Relaxed point defects in Cu2GeO3 (Cc)

Each is one defect in a periodic cell, named by the atoms that it adds and removes. Nearby atoms may have rearranged, and its site needn't be the most stable one. Unless it was free, the lattice is the bulk crystal's, which may come from another functional.

Rh in place of one Ge atom (Cu24Ge11O36Rh, charge -2, atomic moments summing to 3 μB), loosely relaxed in r2SCAN:
72
Lattice="-6.5816 -5.3235 -5.1159 -6.5816 5.3235 -5.1159 3.294 0 -10.2107" pbc="T T T"
O -8.104 0.683 -16.068
O -5.037 -1.003 -15.766
O -5.259 2.954 -15.494
Ge -8.871 -0.743 -15.385
Cu -6.612 1.403 -15.172
Cu -3.307 -4.031 -15.128
Cu -3.163 3.17 -14.967
Cu -5.781 -2.181 -14.521
O -8.798 -0.463 -13.554
O -3.279 -0.517 -13.607
O -3.566 -4.672 -13.323
O -5.905 0.923 -13.339
O -3.249 2.313 -13.176
Rh -1.706 -3.777 -13.058
O -6.189 -3.031 -12.9
Ge -4.213 0.868 -12.863
Cu -1.519 -1.218 -12.833
Ge -9.692 0.915 -12.788
Cu -3.741 4.174 -12.81
Cu -7.46 -1.497 -12.603
Cu -4.054 -3.35 -12.113
Cu -6.644 2.111 -12.078
Cu -1.194 2.157 -12.071
O -4.098 0.455 -11.076
O 1.366 0.452 -11.004
O -9.577 0.556 -11.024
O -6.747 -0.855 -10.75
O -1.265 -0.821 -10.802
O -3.996 4.396 -10.731
O -4.195 -2.403 -10.479
O -6.928 2.884 -10.382
O -1.405 3.03 -10.397
Ge -5.034 -0.876 -10.256
Ge 0.395 -0.873 -10.213
Ge -10.578 -0.717 -10.164
Cu -7.644 0.933 -10.153
Cu -5.469 -4.037 -10.081
Cu -2.691 1.504 -10.093
Cu -2.028 -2.155 -9.672
Cu -7.57 -2.128 -9.594
Cu -4.676 3.192 -9.488
O -4.893 -0.466 -8.501
O -10.493 -0.36 -8.46
O 0.414 -0.554 -8.444
O -4.758 -4.502 -8.239
O -2.189 0.844 -8.156
O -7.567 0.739 -8.12
O -8.023 -2.923 -7.942
O -2.223 -2.913 -7.929
O -5.015 2.34 -7.855
Cu -6.099 -3.248 -7.77
Cu -3.014 -1.033 -7.654
Ge -5.875 0.81 -7.659
Ge -0.484 0.765 -7.655
Cu -6.281 3.863 -7.431
Cu -9.226 -0.861 -7.209
Cu -8.342 2.102 -6.999
Cu -2.863 2.154 -6.948
O -5.784 -2.443 -5.88
O -5.735 0.401 -5.895
O -0.392 0.365 -5.891
O -5.65 4.686 -5.697
O -2.986 -1.011 -5.613
O -3.154 3.052 -5.331
Ge -6.611 -1.032 -5.154
Ge -1.326 -0.993 -5.084
Cu -4.403 1.546 -4.917
Cu -4.119 -2.4 -4.71
O -1.165 -0.486 -3.344
O -3.861 0.77 -3.049
O -3.382 -2.564 -2.925
Ge -2.164 0.816 -2.546

Rh in place of one Ge atom (Cu24Ge11O36Rh, atomic moments summing to 1 μB), loosely relaxed in r2SCAN:
72
Lattice="-6.5816 -5.3235 -5.1159 -6.5816 5.3235 -5.1159 3.294 0 -10.2107" pbc="T T T"
Rh -8.526 1.083 -18.111
O -7.941 0.592 -16.141
O -5.119 -0.875 -15.826
O -5.208 2.995 -15.622
Ge -3.413 -0.915 -15.409
Ge -8.854 -0.766 -15.444
Cu -6.53 1.437 -15.193
Cu -3.488 -3.969 -14.971
Cu -3.048 3.228 -14.728
Cu -5.853 -2.108 -14.616
O -3.252 -0.506 -13.641
O -8.771 -0.436 -13.647
O -5.876 0.937 -13.358
O -3.769 -4.895 -13.343
O -3.278 2.365 -13.072
O -6.168 -3.031 -13.017
O -0.432 -2.921 -12.855
Ge -9.694 0.907 -12.865
Ge -4.184 0.872 -12.875
Cu -4.509 4.015 -12.661
Cu -1.889 -1.65 -12.637
Cu -7.441 -1.402 -12.591
Cu -4.157 -3.376 -12.278
Cu -6.557 2.141 -12.078
Cu -1.104 2.182 -12.111
O -4.063 0.428 -11.118
O -9.591 0.476 -11.113
O 1.393 0.509 -11.038
O -1.274 -0.842 -10.863
O -6.717 -0.877 -10.807
O -3.992 4.463 -10.744
O -4.144 -2.42 -10.626
O -1.413 3.011 -10.461
O -6.892 2.934 -10.416
Ge -5.019 -0.909 -10.344
Ge 0.413 -0.856 -10.335
Ge -10.551 -0.822 -10.255
Cu -5.441 -3.974 -10.123
Cu -8.157 1.35 -10.062
Cu -2.689 1.491 -10.094
Cu -1.963 -2.102 -9.617
Cu -7.431 -2.051 -9.521
Cu -4.661 3.222 -9.507
O -4.889 -0.463 -8.584
O 0.364 -0.569 -8.54
O -10.446 -0.387 -8.534
O -4.783 -4.458 -8.309
O -7.577 0.73 -8.206
O -2.211 0.83 -8.212
O -2.183 -2.927 -7.936
O -7.747 -2.836 -7.862
O -5.038 2.359 -7.89
Ge -5.879 0.821 -7.756
Ge -0.515 0.794 -7.753
Cu -3.418 -1.345 -7.567
Cu -9.079 -1.149 -7.467
Cu -6.286 3.92 -7.526
Cu -5.527 -3.179 -7.171
Cu -8.376 2.103 -7.121
Cu -2.833 2.13 -6.994
O -5.74 0.395 -5.991
O -0.319 0.408 -5.989
O -5.652 4.533 -5.703
O -2.928 -0.951 -5.626
O -5.862 -2.433 -5.493
O -3.077 2.987 -5.36
Ge -1.236 -0.898 -5.129
Cu -4.342 1.414 -4.97
Cu -3.45 -2.164 -4.287
O -1.075 -0.358 -3.401
O -3.713 0.919 -3.117
Ge -2.037 0.968 -2.584

Zn in place of one Ge atom (Cu24Ge11O36Zn, charge -2), loosely relaxed in r2SCAN:
72
Lattice="-6.5816 -5.3235 -5.1159 -6.5816 5.3235 -5.1159 3.294 0 -10.2107" pbc="T T T"
Zn -8.075 0.921 -18.004
O -8.016 0.534 -16.051
O -5.122 -0.866 -15.843
O -5.227 2.939 -15.602
Ge -3.434 -0.883 -15.353
Ge -8.895 -0.822 -15.366
Cu -6.56 1.467 -15.256
Cu -3.771 -3.811 -15.022
Cu -3.022 3.139 -14.759
Cu -5.827 -2.128 -14.641
O -8.858 -0.503 -13.562
O -3.287 -0.416 -13.609
O -5.946 0.893 -13.351
O -3.391 -4.549 -13.294
O -6.207 -2.999 -13.031
O -0.468 -2.797 -13.025
O -3.34 2.394 -13.049
Ge -9.759 0.879 -12.823
Ge -4.267 0.92 -12.835
Cu -3.941 4.313 -12.809
Cu -1.858 -1.48 -12.687
Cu -7.478 -1.516 -12.614
Cu -6.686 2.051 -12.076
Cu -1.11 2.197 -12.08
Cu -3.876 -3.293 -12.042
O -9.626 0.435 -11.081
O -4.121 0.444 -11.082
O 1.398 0.447 -11.06
O -6.769 -0.888 -10.804
O -1.262 -0.806 -10.801
O -4.016 4.415 -10.733
O -6.958 2.945 -10.455
O -4.157 -2.375 -10.445
O -1.432 2.966 -10.401
Ge -10.513 -0.96 -10.289
Ge -5.085 -0.888 -10.301
Ge 0.426 -0.895 -10.293
Cu -5.443 -3.996 -10.107
Cu -2.665 1.4 -10.091
Cu -8.286 1.458 -10.049
Cu -1.971 -2.13 -9.631
Cu -7.442 -2.111 -9.529
Cu -4.694 3.178 -9.526
O -10.4 -0.581 -8.581
O -4.97 -0.451 -8.541
O 0.545 -0.522 -8.529
O -4.854 -4.472 -8.251
O -2.14 0.671 -8.251
O -7.645 0.749 -8.242
O -2.244 -2.964 -7.94
O -7.66 -2.917 -7.852
O -5.048 2.332 -7.908
Ge -0.438 0.773 -7.766
Ge -5.968 0.846 -7.736
Cu -3.464 -1.366 -7.6
Cu -6.316 3.928 -7.573
Cu -9.006 -1.26 -7.488
Cu -5.522 -3.189 -7.051
Cu -2.82 2.002 -7.089
Cu -8.4 2.127 -7.129
O -5.804 0.445 -5.974
O -0.296 0.404 -5.994
O -5.595 4.375 -5.769
O -2.963 -0.742 -5.722
O -2.983 2.89 -5.456
O -5.797 -2.351 -5.405
Ge -1.286 -0.878 -5.171
Cu -4.294 1.323 -5.018
Cu -3.553 -1.993 -4.433
O -1.104 -0.378 -3.436
O -3.709 0.974 -3.125
Ge -2.037 0.938 -2.582

Zn in place of one Ge atom (Cu24Ge11O36Zn, atomic moments summing to 2.1 μB), loosely relaxed in r2SCAN:
72
Lattice="-6.5816 -5.3235 -5.1159 -6.5816 5.3235 -5.1159 3.294 0 -10.2107" pbc="T T T"
Zn -8.183 0.822 -17.974
O -7.996 0.524 -16.019
O -5.137 -0.803 -15.833
O -5.155 2.864 -15.727
Ge -3.443 -0.805 -15.356
Cu -6.424 1.415 -15.404
Ge -8.868 -0.837 -15.329
Cu -3.82 -3.842 -15.084
Cu -3.074 3.132 -14.776
Cu -5.818 -2.098 -14.647
O -3.325 -0.329 -13.614
O -8.889 -0.54 -13.529
O -6.019 0.877 -13.403
O -3.485 -4.49 -13.299
O -6.196 -3.005 -13.063
O -0.791 -2.76 -13.042
O -3.45 2.452 -13.049
Ge -9.755 0.865 -12.793
Ge -4.356 0.961 -12.831
Cu -3.955 4.367 -12.809
Cu -7.442 -1.518 -12.587
Cu -1.919 -1.261 -12.587
Cu -6.735 2.02 -12.101
Cu -3.924 -3.249 -12.009
Cu -1.072 2.142 -12.037
O 1.439 0.386 -11.088
O -4.146 0.459 -11.087
O -9.628 0.436 -11.047
O -6.784 -0.864 -10.77
O -1.212 -0.868 -10.756
O -3.966 4.442 -10.799
O -6.938 2.892 -10.462
O -4.177 -2.363 -10.393
O -1.445 2.935 -10.385
Ge 0.501 -0.981 -10.326
Ge -5.096 -0.862 -10.27
Ge -10.495 -0.963 -10.246
Cu -5.48 -3.928 -10.105
Cu -2.699 1.401 -10.092
Cu -8.269 1.397 -9.959
Cu -4.71 3.155 -9.662
Cu -1.942 -2.141 -9.571
Cu -7.43 -2.105 -9.502
O 0.587 -0.557 -8.565
O -10.409 -0.601 -8.531
O -4.943 -0.396 -8.519
O -4.883 -4.466 -8.19
O -2.116 0.7 -8.25
O -7.591 0.777 -8.133
O -5.045 2.424 -7.963
O -2.28 -2.963 -7.905
O -7.681 -2.94 -7.847
Ge -0.401 0.75 -7.812
Ge -5.905 0.92 -7.712
Cu -5.723 4.348 -7.714
Cu -3.468 -1.324 -7.551
Cu -8.918 2.014 -7.57
Cu -9.003 -1.317 -7.456
Cu -5.548 -3.157 -6.978
Cu -2.764 1.994 -7.036
O -0.237 0.371 -6.037
O -5.768 0.51 -5.946
O -2.907 -0.808 -5.675
O -5.581 4.369 -5.731
O -2.979 2.879 -5.411
O -5.85 -2.318 -5.327
Ge -1.21 -0.9 -5.192
Cu -4.26 1.342 -4.979
Cu -3.622 -2.021 -4.435
O -1.023 -0.407 -3.462
O -3.694 0.914 -3.086
Ge -1.995 0.87 -2.617

Zn in place of one Ge atom (Cu24Ge11O36Zn, charge -1, atomic moments summing to 1 μB), loosely relaxed in r2SCAN:
72
Lattice="-6.5816 -5.3235 -5.1159 -6.5816 5.3235 -5.1159 3.294 0 -10.2107" pbc="T T T"
Zn -8.157 0.669 -18.057
O -8.012 0.504 -16.078
O -5.107 -0.835 -15.794
O -5.153 2.915 -15.564
Ge -8.92 -0.8 -15.326
Ge -3.408 -0.785 -15.335
Cu -6.576 1.486 -15.26
Cu -3.778 -3.751 -15.032
Cu -3.004 3.074 -14.693
Cu -5.822 -2.101 -14.615
O -3.295 -0.356 -13.611
O -8.891 -0.482 -13.538
O -3.47 -4.552 -13.311
O -6.001 0.889 -13.343
O -6.227 -2.994 -13.038
O -3.448 2.423 -12.984
Ge -9.784 0.894 -12.77
Ge -4.315 0.894 -12.83
Cu -3.981 4.322 -12.783
Cu -7.484 -1.502 -12.608
Cu -1.126 -1.879 -12.263
Cu -6.737 2.038 -12.063
Cu -3.892 -3.29 -12.037
Cu -1.088 2.216 -12.022
O -4.192 0.429 -11.075
O -9.625 0.396 -11.045
O 1.461 0.448 -11.046
O -6.805 -0.905 -10.776
O -1.199 -0.771 -10.766
O -4.05 4.546 -10.743
O -7 2.954 -10.458
O -4.156 -2.39 -10.429
O -1.538 2.955 -10.363
Ge -10.44 -1.067 -10.311
Ge -5.117 -0.92 -10.284
Ge 0.52 -0.896 -10.269
Cu -5.247 -4.235 -10.147
Cu -2.788 1.432 -10.109
Cu -8.242 1.385 -10.031
Cu -1.997 -2.143 -9.662
Cu -4.77 3.225 -9.606
Cu -7.449 -2.092 -9.463
O -10.438 -0.821 -8.573
O 0.56 -0.522 -8.514
O -4.99 -0.442 -8.53
O -2.136 0.616 -8.322
O -4.897 -4.516 -8.171
O -7.647 0.864 -8.171
O -5.017 2.373 -7.964
O -2.286 -2.949 -7.946
O -7.586 -2.929 -7.812
Ge -0.458 0.776 -7.778
Ge -5.953 0.902 -7.76
Cu -3.464 -1.346 -7.595
Cu -6.073 4.246 -7.626
Cu -9.066 -1.1 -7.335
Cu -2.832 1.969 -7.182
Cu -8.749 2.201 -7.174
Cu -5.534 -3.158 -7.008
O -0.29 0.394 -6.014
O -5.797 0.531 -5.983
O -2.981 -0.601 -5.724
O -5.541 4.226 -5.743
O -2.887 2.815 -5.514
O -5.808 -2.286 -5.361
Ge -1.306 -0.854 -5.179
Cu -4.193 1.224 -5.01
Cu -3.646 -2.026 -4.685
O -1.115 -0.394 -3.439
O -3.825 -3.136 -3.25
O -3.668 1.04 -3.088
Ge -1.992 0.952 -2.575

C in place of one O atom (CCu24Ge12O35, charge -2), loosely relaxed in r2SCAN:
72
Lattice="-6.5816 -5.3235 -5.1159 -6.5816 5.3235 -5.1159 3.294 0 -10.2107" pbc="T T T"
Ge -8.241 0.816 -17.985
O -7.978 0.337 -16.251
O -5.086 -0.854 -15.824
O -5.406 2.971 -15.622
Ge -8.971 -0.884 -15.34
Ge -3.393 -0.827 -15.317
Cu -6.516 1.227 -15.264
Cu -3.745 -3.86 -15.07
Cu -5.846 -2.154 -14.7
Cu -2.975 3.301 -14.664
O -8.727 -0.398 -13.612
O -3.186 -0.293 -13.621
O -3.294 -4.926 -13.401
O -5.812 1.016 -13.413
O -6.36 -3.044 -13.141
O -0.865 -2.936 -12.983
O -3.257 2.526 -12.994
Ge -9.65 0.99 -12.837
Ge -4.153 1.01 -12.823
Cu -4.626 4.044 -12.651
Cu -4.344 -3.299 -12.597
Cu -7.441 -1.473 -12.482
Cu -6.541 2.257 -12.173
Cu -1.058 2.254 -12.114
Cu -2.402 -1.996 -12.022
O -9.498 0.509 -11.092
O 1.427 0.484 -11.076
C -3.984 -2.395 -10.953
O -4.175 0.685 -11.05
O -6.74 -0.726 -10.762
O -1.323 -0.683 -10.842
O -4.093 4.538 -10.695
Ge -4.946 -0.881 -10.429
Ge 0.345 -0.817 -10.36
O -6.902 2.941 -10.421
O -1.507 2.933 -10.414
Ge -10.483 -0.797 -10.344
Cu -4.745 -3.993 -10.173
Cu -7.563 1.026 -10.245
Cu -2.146 1.004 -10.248
Cu -2.701 -2.537 -9.562
Cu -7.425 -1.976 -9.507
Cu -4.802 3.287 -9.484
O -4.977 -0.478 -8.598
O 0.429 -0.511 -8.558
O -10.392 -0.364 -8.585
O -7.635 0.816 -8.161
O -4.789 -4.508 -8.148
O -2.315 0.669 -8.146
O -7.582 -2.862 -7.865
O -5.029 2.354 -7.884
O -2.042 -2.868 -7.79
Ge -5.905 0.828 -7.783
Ge -0.595 0.743 -7.739
Cu -3.449 -1.26 -7.529
Cu -8.917 -1.177 -7.525
Cu -6.305 3.941 -7.503
Cu -5.471 -3.187 -6.983
Cu -8.298 2.114 -6.994
Cu -2.884 2.07 -7.006
O -5.751 0.443 -6.009
O -0.325 0.393 -5.992
O -5.594 4.513 -5.718
O -2.955 -0.913 -5.594
O -3.018 3.009 -5.391
O -5.809 -2.338 -5.336
Ge -1.252 -0.898 -5.141
Cu -4.383 1.438 -4.978
Cu -3.694 -2.04 -4.315
O -1.088 -0.386 -3.405
O -3.621 1.089 -3.176
Ge -1.965 0.994 -2.61

C in place of one O atom (CCu24Ge12O35), loosely relaxed in r2SCAN:
72
Lattice="-6.5816 -5.3235 -5.1159 -6.5816 5.3235 -5.1159 3.294 0 -10.2107" pbc="T T T"
Ge -8.044 1.023 -17.896
O -7.857 0.449 -16.177
O -4.987 -0.902 -15.807
O -5.176 3.03 -15.477
Ge -8.879 -0.843 -15.408
Ge -3.298 -0.915 -15.288
Cu -3.664 -4.048 -15.208
Cu -6.399 1.438 -15.184
Cu -3.055 3.268 -14.692
Cu -5.816 -2.109 -14.645
O -8.783 -0.347 -13.67
O -3.143 -0.463 -13.54
O -3.088 -4.609 -13.338
O -5.858 0.798 -13.325
O -6.423 -2.891 -13.044
O -3.322 2.392 -13.022
O -0.675 -2.743 -12.924
Ge -9.709 1.019 -12.9
Cu -4.543 -3.462 -12.816
Ge -4.166 0.851 -12.809
Cu -4.636 3.931 -12.718
Cu -7.478 -1.188 -12.441
Cu -1.352 -0.867 -12.078
Cu -6.535 2.078 -12.101
Cu -1.17 2.028 -12.027
O -2.924 -2.479 -11.201
O 1.427 0.434 -11.052
O -9.607 0.56 -11.148
C -4.145 -2.761 -10.995
O -4.119 0.442 -11.045
O -3.998 4.447 -10.783
O -6.855 -0.661 -10.661
Cu -5.02 -4.27 -10.359
O -6.824 2.925 -10.449
O -1.425 2.953 -10.411
Ge -5.108 -0.979 -10.292
Ge 0.272 -0.88 -10.336
Ge -10.553 -0.732 -10.275
Cu -8.014 1.238 -10.084
Cu -2.694 1.372 -10.077
Cu -1.674 -2.027 -9.747
Cu -7.544 -1.962 -9.49
Cu -4.689 3.212 -9.514
O -4.953 -0.434 -8.513
O 0.554 -0.336 -8.54
O -10.317 -0.238 -8.548
O -4.801 -4.364 -8.359
O -2.253 0.792 -8.153
O -7.556 0.915 -8.13
O -2.15 -2.844 -8.022
O -7.758 -2.92 -7.905
Cu -3.378 -1.32 -7.761
O -4.959 2.392 -7.843
Ge -0.554 0.817 -7.693
Ge -5.853 0.877 -7.66
Cu -8.921 -1.154 -7.472
Cu -6.244 3.941 -7.512
Cu -5.536 -3.152 -7.092
Cu -2.872 2.131 -6.927
Cu -8.176 2.173 -6.887
O -0.31 0.392 -5.953
O -5.695 0.446 -5.897
O -2.901 -0.955 -5.733
O -5.657 4.6 -5.669
O -5.717 -2.419 -5.357
O -3.089 3.063 -5.297
Ge -1.242 -0.954 -5.153
Cu -4.363 1.554 -4.876
Cu -3.595 -2.074 -4.406
O -1.072 -0.439 -3.416
O -3.737 0.769 -3.039
Ge -2.012 0.873 -2.579

C in place of one O atom (CCu24Ge12O35, charge -1, atomic moments summing to 0.9 μB), loosely relaxed in r2SCAN:
72
Lattice="-6.5816 -5.3235 -5.1159 -6.5816 5.3235 -5.1159 3.294 0 -10.2107" pbc="T T T"
Ge -8.206 0.793 -18.012
O -7.983 0.349 -16.267
O -5.111 -0.841 -15.823
O -5.426 2.95 -15.621
Ge -8.972 -0.884 -15.367
Ge -3.411 -0.819 -15.334
Cu -6.493 1.166 -15.264
Cu -3.769 -3.88 -15.1
Cu -5.858 -2.147 -14.684
Cu -2.973 3.292 -14.677
O -8.72 -0.387 -13.638
O -3.211 -0.298 -13.632
O -3.285 -4.873 -13.397
O -5.833 1.027 -13.399
O -6.308 -3.048 -13.099
O -0.908 -2.923 -13.001
O -3.258 2.526 -13.01
Ge -9.641 0.968 -12.823
Ge -4.161 1.019 -12.842
Cu -4.592 4.054 -12.664
Cu -4.323 -3.277 -12.594
Cu -7.434 -1.448 -12.523
Cu -6.558 2.262 -12.165
Cu -1.064 2.236 -12.108
Cu -2.398 -1.946 -12.026
O -9.486 0.482 -11.091
O 1.38 0.464 -11.065
O -4.179 0.712 -11.063
C -3.99 -2.341 -10.978
O -6.748 -0.745 -10.769
O -1.374 -0.732 -10.733
O -4.086 4.538 -10.719
Ge -4.962 -0.833 -10.432
O -6.932 2.942 -10.433
O -1.487 2.942 -10.419
Ge -10.471 -0.829 -10.346
Ge 0.327 -0.845 -10.334
Cu -7.547 1.013 -10.24
Cu -2.189 1.03 -10.222
Cu -4.743 -3.783 -9.976
Cu -2.639 -2.487 -9.609
Cu -7.401 -2.037 -9.536
Cu -4.797 3.298 -9.498
O -4.951 -0.454 -8.606
O -10.361 -0.387 -8.588
O 0.444 -0.504 -8.543
O -2.276 0.683 -8.166
O -7.61 0.828 -8.175
O -4.785 -4.528 -8.126
O -7.598 -2.898 -7.881
O -5.007 2.37 -7.892
O -2.078 -2.865 -7.796
Ge -5.885 0.848 -7.78
Ge -0.571 0.746 -7.707
Cu -3.457 -1.297 -7.559
Cu -8.879 -1.23 -7.544
Cu -6.302 3.942 -7.504
Cu -5.489 -3.202 -6.973
Cu -8.288 2.111 -6.995
Cu -2.871 2.059 -7.013
O -5.743 0.439 -6.013
O -0.335 0.408 -5.962
O -5.583 4.506 -5.719
O -2.972 -0.895 -5.61
O -3 2.981 -5.388
O -5.845 -2.344 -5.338
Ge -1.273 -0.895 -5.139
Cu -4.343 1.39 -4.98
Cu -3.719 -2.033 -4.339
O -1.112 -0.413 -3.395
O -3.651 1.044 -3.151
Ge -1.989 0.964 -2.605

B in place of one Ge atom (BCu24Ge11O36, charge -1), loosely relaxed in r2SCAN:
72
Lattice="-6.5816 -5.3235 -5.1159 -6.5816 5.3235 -5.1159 3.294 0 -10.2107" pbc="T T T"
O -7.291 2.081 -18.073
B -7.987 0.827 -17.949
O -7.85 0.423 -16.464
O -5.082 -0.912 -15.86
O -5.296 2.972 -15.662
Ge -8.865 -0.773 -15.6
Ge -3.386 -0.96 -15.386
Cu -6.544 1.285 -15.279
Cu -3.622 -4.29 -14.93
Cu -3.118 3.29 -14.679
Cu -5.793 -2.103 -14.602
O -8.744 -0.323 -13.816
O -3.22 -0.469 -13.637
O -5.893 0.91 -13.408
O -2.794 -4.5 -13.175
O -6.181 -2.925 -12.981
O -3.329 2.385 -13.05
Ge -9.735 0.91 -12.923
Ge -4.205 0.865 -12.892
Cu -7.427 -1.291 -12.695
Cu -4.637 3.948 -12.663
Cu -1.831 -1.612 -12.606
Cu -6.594 2.127 -12.145
Cu -1.103 2.123 -12.101
Cu -3.653 -3.332 -12.011
O -9.59 0.435 -11.169
O -4.115 0.423 -11.128
O 1.426 0.49 -11.066
O -6.778 -0.822 -10.83
O -1.281 -0.787 -10.797
O -4.02 4.481 -10.808
O -4.204 -2.414 -10.474
O -6.889 2.924 -10.467
O -1.475 2.979 -10.49
Ge -5.084 -0.897 -10.335
Ge 0.42 -0.839 -10.325
Cu -5.497 -3.958 -10.153
Ge -10.62 -0.739 -10.218
Cu -8.145 1.311 -10.113
Cu -2.739 1.446 -10.074
Cu -1.941 -2.061 -9.566
Cu -7.492 -2.047 -9.573
Cu -4.67 3.266 -9.521
O -4.937 -0.433 -8.579
O 0.51 -0.415 -8.549
O -10.508 -0.254 -8.496
O -4.85 -4.444 -8.277
O -7.595 0.763 -8.242
O -2.188 0.904 -8.167
O -7.732 -2.853 -7.9
O -2.252 -2.902 -7.926
O -5.027 2.379 -7.901
Ge -5.91 0.86 -7.742
Ge -0.476 0.886 -7.74
Cu -9.047 -1.213 -7.558
Cu -3.568 -1.357 -7.467
Cu -6.301 3.902 -7.533
Cu -8.386 2.104 -7.131
Cu -5.528 -3.246 -6.995
Cu -2.831 2.163 -6.902
O -5.756 0.394 -5.992
O -0.352 0.398 -5.992
O -5.713 4.574 -5.681
O -2.968 -1.043 -5.565
O -5.821 -2.473 -5.339
O -3.184 3.04 -5.28
Ge -1.265 -0.931 -5.147
Cu -4.432 1.455 -4.943
Cu -3.58 -2.313 -4.298
O -1.087 -0.386 -3.423
O -3.709 0.894 -3.126
Ge -2.026 0.956 -2.613

B in place of one Ge atom (BCu24Ge11O36, charge +1), loosely relaxed in r2SCAN:
72
Lattice="-6.5816 -5.3235 -5.1159 -6.5816 5.3235 -5.1159 3.294 0 -10.2107" pbc="T T T"
O -7.293 2.093 -18.062
B -7.99 0.823 -17.938
O -7.876 0.435 -16.443
O -5.116 -0.851 -15.861
O -5.296 2.948 -15.656
Ge -8.89 -0.774 -15.587
Ge -3.421 -0.949 -15.38
Cu -6.512 1.308 -15.307
Cu -3.437 -4.333 -15.023
Cu -3.098 3.247 -14.657
Cu -5.852 -2.056 -14.63
O -8.758 -0.337 -13.802
O -3.232 -0.49 -13.621
O -5.912 0.887 -13.402
O -2.792 -4.481 -13.188
O -6.176 -2.915 -13.007
O -3.357 2.367 -13.026
Ge -4.225 0.837 -12.874
Ge -9.745 0.891 -12.908
Cu -7.414 -1.297 -12.689
Cu -4.647 3.9 -12.654
Cu -1.827 -1.624 -12.617
Cu -6.594 2.121 -12.148
Cu -1.12 2.099 -12.092
Cu -3.647 -3.332 -12.013
O -9.604 0.436 -11.145
O -4.116 0.41 -11.108
O 1.447 0.458 -11.071
O -6.78 -0.834 -10.814
O -1.275 -0.836 -10.802
O -4.047 4.491 -10.802
O -4.217 -2.435 -10.477
O -6.911 2.915 -10.474
O -1.504 2.973 -10.494
Ge -5.085 -0.908 -10.317
Ge 0.427 -0.851 -10.324
Ge -10.623 -0.747 -10.199
Cu -5.478 -3.967 -10.136
Cu -8.123 1.302 -10.12
Cu -2.736 1.446 -10.066
Cu -7.482 -2.051 -9.558
Cu -1.936 -2.077 -9.55
Cu -4.682 3.252 -9.524
O -4.922 -0.45 -8.56
O 0.53 -0.415 -8.551
O -10.506 -0.253 -8.475
O -4.865 -4.445 -8.253
O -7.594 0.76 -8.242
O -2.179 0.907 -8.171
O -7.779 -2.854 -7.896
O -2.266 -2.914 -7.913
O -5.046 2.373 -7.894
Ge -5.907 0.837 -7.733
Ge -0.462 0.89 -7.75
Cu -9.042 -1.251 -7.556
Cu -3.524 -1.377 -7.477
Cu -6.293 3.872 -7.528
Cu -8.37 2.101 -7.134
Cu -5.54 -3.243 -6.984
Cu -2.832 2.161 -6.907
O -5.757 0.381 -5.979
O -0.341 0.408 -5.996
O -2.97 -1.05 -5.558
O -5.735 4.563 -5.649
O -5.873 -2.478 -5.329
O -3.218 3.022 -5.284
Ge -1.259 -0.92 -5.158
Cu -4.414 1.43 -4.926
Cu -3.562 -2.332 -4.301
O -1.074 -0.4 -3.422
O -3.725 0.858 -3.102
Ge -2.033 0.927 -2.612

B in place of one Ge atom (BCu24Ge11O36, atomic moments summing to 1 μB), loosely relaxed in r2SCAN:
72
Lattice="-6.5816 -5.3235 -5.1159 -6.5816 5.3235 -5.1159 3.294 0 -10.2107" pbc="T T T"
O -7.292 2.087 -18.067
B -7.991 0.823 -17.941
O -7.877 0.433 -16.45
O -5.114 -0.859 -15.862
O -5.291 2.953 -15.658
Ge -8.887 -0.777 -15.591
Ge -3.421 -0.949 -15.379
Cu -6.521 1.298 -15.304
Cu -3.452 -4.328 -15.019
Cu -3.104 3.251 -14.662
Cu -5.855 -2.054 -14.624
O -8.756 -0.332 -13.809
O -3.232 -0.486 -13.623
O -5.906 0.887 -13.404
O -2.793 -4.481 -13.191
O -6.17 -2.919 -13.006
O -3.347 2.367 -13.029
Ge -4.222 0.845 -12.873
Ge -9.741 0.895 -12.91
Cu -7.424 -1.289 -12.689
Cu -4.652 3.914 -12.657
Cu -1.827 -1.621 -12.615
Cu -6.593 2.119 -12.147
Cu -1.122 2.093 -12.089
Cu -3.654 -3.333 -12.014
O -9.602 0.433 -11.15
O -4.118 0.407 -11.111
O 1.447 0.459 -11.07
O -6.78 -0.838 -10.815
O -1.276 -0.827 -10.8
O -4.043 4.492 -10.801
O -4.21 -2.431 -10.475
O -6.9 2.917 -10.472
O -1.495 2.975 -10.493
Ge -5.086 -0.912 -10.318
Ge 0.426 -0.853 -10.323
Ge -10.62 -0.75 -10.202
Cu -5.482 -3.972 -10.14
Cu -8.125 1.294 -10.118
Cu -2.747 1.443 -10.057
Cu -7.49 -2.053 -9.557
Cu -1.939 -2.072 -9.548
Cu -4.683 3.256 -9.522
O -4.925 -0.451 -8.563
O 0.528 -0.408 -8.555
O -10.514 -0.256 -8.48
O -4.86 -4.443 -8.253
O -7.589 0.754 -8.241
O -2.182 0.898 -8.162
O -7.767 -2.86 -7.893
O -2.257 -2.916 -7.912
O -5.036 2.37 -7.895
Ge -5.904 0.84 -7.733
Ge -0.466 0.892 -7.748
Cu -9.056 -1.251 -7.56
Cu -3.534 -1.373 -7.472
Cu -6.297 3.875 -7.526
Cu -8.371 2.096 -7.134
Cu -5.539 -3.24 -6.985
Cu -2.834 2.157 -6.901
O -5.755 0.376 -5.982
O -0.342 0.403 -5.998
O -2.966 -1.049 -5.555
O -5.733 4.571 -5.649
O -5.872 -2.478 -5.328
O -3.207 3.025 -5.278
Ge -1.256 -0.925 -5.156
Cu -4.42 1.429 -4.927
Cu -3.562 -2.33 -4.299
O -1.075 -0.397 -3.423
O -3.723 0.853 -3.102
Ge -2.033 0.93 -2.611
